Relaxed structures: I41md NbP(001) on I-42d AgGaSe2(110)

8 cells of NbP(001) on 2 of AgGaSe2(110), with [100] along [1-11]; the film is strained by +3.8% and +0.4% in the plane and −1.8% along its normal. The learned potential PET-MAD placed the film on the substrate, for up to three pairs of terminations. DFT then relaxed up to 6 Å on each side of the interface, with the rest of the substrate held and the rest of the film rigid, and the same atoms of each slab alone.

The interface (22 Ag, 22 Ga, 40 Nb, 40 P and 44 Se atoms), relaxed in r2SCAN+rVV10:
168
Lattice="6.9204 0 0 3.4195 13.3908 0 0 0 50.4" pbc="T T F"
Se 2.889 6.029 7.308
Se 8.059 12.725 7.308
Se 6.92 2.494 7.97
Se 5.17 9.19 7.97
Ga 6.448 0.194 8.426
Ag 2.323 3.78 8.415
Ga 4.698 6.889 8.426
Ag 7.493 10.475 8.415
Ag 2.001 6.541 9.725
Ag 7.171 13.237 9.725
Se 6.27 5.834 9.874
Se 4.52 12.53 9.874
Ga 6.018 3.424 9.983
Ga 4.267 10.119 9.983
Se 3.772 2.532 10.172
Se 8.942 9.227 10.172
Se 7.193 2.64 11.968
Se 5.442 9.336 11.968
Ag 6.903 0.014 12.113
Ga 2.578 3.336 12.103
Ag 5.152 6.709 12.113
Ga 7.748 10.031 12.103
Se 2.694 5.754 12.195
Se 7.864 12.449 12.195
Se 3.589 2.408 14.084
Se 8.759 9.103 14.084
Ga 3.46 0 14.214
Ag 6.045 3.348 14.214
Ga 1.71 6.695 14.214
Ag 4.295 10.043 14.214
Se 6.333 5.961 14.344
Se 4.583 12.657 14.344
Se 2.873 5.961 16.198
Se 8.043 12.657 16.198
Ga 0 0 16.328
Ag 2.585 3.348 16.328
Ga 5.17 6.695 16.328
Ag 7.755 10.043 16.328
Se 7.05 2.408 16.458
Se 5.299 9.103 16.458
Se 6.174 5.755 18.313
Se 4.424 12.451 18.313
Ag 3.46 0 18.443
Ga 6.045 3.348 18.443
Ag 1.71 6.695 18.443
Ga 4.295 10.043 18.443
Se 3.748 2.614 18.573
Se 8.918 9.309 18.573
Se 7.209 2.614 20.428
Se 5.458 9.309 20.428
Ag 0 0 20.558
Ga 2.585 3.348 20.558
Ag 5.17 6.695 20.558
Ga 7.755 10.043 20.558
Se 2.714 5.755 20.688
Se 7.884 12.451 20.688
Se 3.589 2.408 22.543
Se 8.759 9.103 22.543
Ga 3.46 0 22.673
Ag 6.045 3.348 22.673
Ga 1.71 6.695 22.673
Ag 4.295 10.043 22.673
Se 6.333 5.961 22.803
Se 4.583 12.657 22.803
Ag 2.184 3.371 24.485
Se 2.863 5.915 24.593
Ga 5.136 6.733 24.736
Ag 7.878 10.261 24.73
Se 7.951 12.816 24.792
Ga 10.291 13.327 24.817
Se 5.474 9.096 24.875
Se 6.784 2.384 25.036
Se 4.887 12.416 26.521
Ag 8.384 6.629 26.634
Se 3.209 2.539 26.833
Ga 5.442 3.364 26.794
Se 5.877 5.767 26.799
Se 9.126 9.237 26.833
Ga 4.447 10.077 26.815
Ag 3.712 0.593 28.749
Ga 2.129 2.729 29.034
Se 6.434 2.93 28.975
Se 5.871 9.536 28.96
Se 9.097 12.438 28.978
Ag 4.559 13.366 29.011
Ag 4.612 6.343 29.076
Ga 8.388 9.526 29.104
Se 1.972 6.105 29.172
Nb 5.949 1.037 30.934
Nb 5.969 4.564 31.068
Nb 2.403 7.834 31.133
Nb 5.936 7.823 31.11
Nb 5.916 11.233 31.089
Nb 2.438 4.483 31.188
Nb 9.32 11.117 31.181
Nb 2.474 1.236 31.302
P 4.294 2.854 31.94
P 7.602 2.836 31.986
P 4.209 6.167 31.997
P 4.199 9.51 31.963
P 7.596 9.514 32.018
P 4.166 12.833 31.972
P 7.637 12.856 31.984
P 7.63 6.181 32.051
Nb 0.726 1.133 33.881
Nb 4.22 1.143 33.873
Nb 4.205 4.493 33.891
Nb 7.644 4.484 33.909
Nb 4.184 7.838 33.892
Nb 7.633 7.848 33.919
Nb 4.171 11.189 33.888
Nb 7.622 11.193 33.896
P 2.471 2.809 34.808
P 5.926 2.811 34.82
P 2.457 6.162 34.824
P 5.913 6.166 34.826
P 2.448 9.519 34.814
P 5.896 9.517 34.822
P 5.896 12.87 34.816
P 9.357 12.855 34.818
Nb 0.734 2.817 36.698
Nb 4.194 2.817 36.698
Nb 4.184 6.165 36.698
Nb 7.644 6.165 36.698
Nb 4.174 9.513 36.698
Nb 7.634 9.513 36.698
Nb 4.164 12.861 36.698
Nb 7.624 12.861 36.698
P 2.471 1.144 37.61
P 5.931 1.144 37.61
P 2.461 4.492 37.61
P 5.921 4.492 37.61
P 2.45 7.84 37.61
P 5.911 7.84 37.61
P 5.901 11.188 37.61
P 9.361 11.188 37.61
Nb 2.472 2.817 39.495
Nb 5.933 2.817 39.495
Nb 2.462 6.164 39.495
Nb 5.923 6.164 39.495
Nb 2.452 9.512 39.495
Nb 5.912 9.512 39.495
Nb 5.902 12.86 39.495
Nb 9.362 12.86 39.495
P 0.746 1.142 40.423
P 4.207 1.142 40.423
P 4.196 4.49 40.423
P 7.657 4.49 40.423
P 4.186 7.838 40.423
P 7.646 7.838 40.423
P 4.176 11.185 40.423
P 7.636 11.185 40.423
Nb 2.481 1.139 42.346
Nb 5.941 1.139 42.346
Nb 2.47 4.487 42.346
Nb 5.931 4.487 42.346
Nb 2.46 7.834 42.346
Nb 5.92 7.834 42.346
Nb 5.91 11.182 42.346
Nb 9.37 11.182 42.346
P 0.744 2.812 43.188
P 4.204 2.812 43.188
P 4.194 6.16 43.188
P 7.654 6.16 43.188
P 4.184 9.508 43.188
P 7.644 9.508 43.188
P 4.173 12.856 43.188
P 7.634 12.856 43.188

The strained slab of I41md NbP(001) alone (40 Nb and 40 P atoms), relaxed in r2SCAN+rVV10:
80
Lattice="6.9204 0 0 3.4195 13.3908 0 0 0 25.6" pbc="T T F"
Nb 2.467 1.142 6.731
Nb 5.927 1.142 6.732
Nb 2.457 4.491 6.732
Nb 5.917 4.491 6.732
Nb 2.447 7.836 6.733
Nb 5.907 7.836 6.732
Nb 5.897 11.183 6.732
Nb 9.357 11.183 6.732
P 0.732 2.816 7.461
P 4.192 2.816 7.462
P 4.182 6.163 7.464
P 7.642 6.163 7.464
P 4.172 9.51 7.463
P 7.632 9.51 7.463
P 4.162 12.858 7.461
P 7.622 12.858 7.461
Nb 0.738 1.142 9.391
Nb 4.198 1.142 9.391
Nb 4.188 4.49 9.392
Nb 7.648 4.49 9.392
Nb 4.177 7.837 9.392
Nb 7.638 7.837 9.392
Nb 4.167 11.184 9.392
Nb 7.627 11.184 9.392
P 2.462 2.815 10.322
P 5.923 2.815 10.322
P 2.452 6.163 10.323
P 5.913 6.163 10.323
P 2.442 9.511 10.323
P 5.902 9.511 10.323
P 5.892 12.859 10.322
P 9.352 12.859 10.322
Nb 0.732 2.815 12.203
Nb 4.193 2.815 12.203
Nb 4.182 6.163 12.203
Nb 7.643 6.163 12.203
Nb 4.172 9.511 12.203
Nb 7.633 9.511 12.203
Nb 4.162 12.858 12.203
Nb 7.622 12.858 12.203
P 2.469 1.142 13.114
P 5.929 1.142 13.114
P 2.459 4.49 13.114
P 5.919 4.49 13.114
P 2.449 7.838 13.114
P 5.909 7.838 13.114
P 5.899 11.185 13.114
P 9.359 11.185 13.114
Nb 2.471 2.814 14.999
Nb 5.931 2.814 14.999
Nb 2.461 6.162 14.999
Nb 5.921 6.162 14.999
Nb 2.451 9.51 14.999
Nb 5.911 9.51 14.999
Nb 5.901 12.857 14.999
Nb 9.361 12.857 14.999
P 0.745 1.14 15.928
P 4.205 1.14 15.928
P 4.195 4.488 15.928
P 7.655 4.488 15.928
P 4.185 7.835 15.928
P 7.645 7.835 15.928
P 4.175 11.183 15.928
P 7.635 11.183 15.928
Nb 2.479 1.137 17.85
Nb 5.939 1.137 17.85
Nb 2.469 4.484 17.85
Nb 5.929 4.484 17.85
Nb 2.459 7.832 17.85
Nb 5.919 7.832 17.85
Nb 5.909 11.18 17.85
Nb 9.369 11.18 17.85
P 0.742 2.81 18.692
P 4.202 2.81 18.692
P 4.192 6.158 18.692
P 7.652 6.158 18.692
P 4.182 9.506 18.692
P 7.642 9.506 18.692
P 4.172 12.853 18.692
P 7.632 12.853 18.692
